Relaxed point defects in Sr2InRuO6 (P21/c)

Each is one defect in a periodic cell, named by the atoms that it adds and removes. Nearby atoms may have rearranged, and its site needn't be the most stable one. Unless it was free, the lattice is the bulk crystal's, which may come from another functional.

One interstitial He atom (HeIn4O24Ru4Sr8), relaxed in r2SCAN with the lattice free:
41
Lattice="-5.6835 5.7486 -0.0164 5.6643 5.7294 -0.0075 11.3179 -0.0023 -8.0509" pbc="T T T"
In 11.27 5.744 -8.06
O 12.561 4.032 -7.976
O 12.97 7.028 -7.792
O 12.584 9.753 -7.816
O 7.358 7.07 -7.724
O 8.744 9.012 -6.182
O 8.854 2.852 -6.148
Sr 8.297 5.315 -6.059
Sr 5.733 8.499 -6.065
Sr 11.335 8.482 -6.065
Sr 8.491 11.442 -6.086
O 11.042 5.536 -5.955
O 5.331 5.768 -5.976
He 9.495 7.081 -6.042
O 7.23 6.902 -4.368
O 7.196 1.148 -4.315
O 6.812 4.141 -4.316
In 8.496 8.621 -4.075
O 6.778 9.88 -4.15
Ru 5.677 5.744 -4.042
Ru 11.31 5.707 -4.046
In 2.815 8.577 -4.031
O 4.529 1.587 -3.854
O 9.753 4.543 -3.755
O 4.52 7.292 -3.787
O 4.143 4.573 -3.736
O 6.099 5.692 -2.137
O 0.249 5.775 -2.119
Sr 2.912 0.203 -2.029
Sr 5.605 3.031 -2.034
Sr -0.02 3.057 -2.033
Sr 2.781 5.873 -2.049
O 2.517 2.72 -1.945
O 2.425 8.472 -1.942
O 3.989 4.462 -0.379
O -1.727 4.421 -0.305
O 4.365 7.412 -0.304
O -1.269 7.506 -0.2
Ru 2.832 2.918 -0.02
In 5.69 5.748 -0.042
Ru 2.82 8.565 -0.046
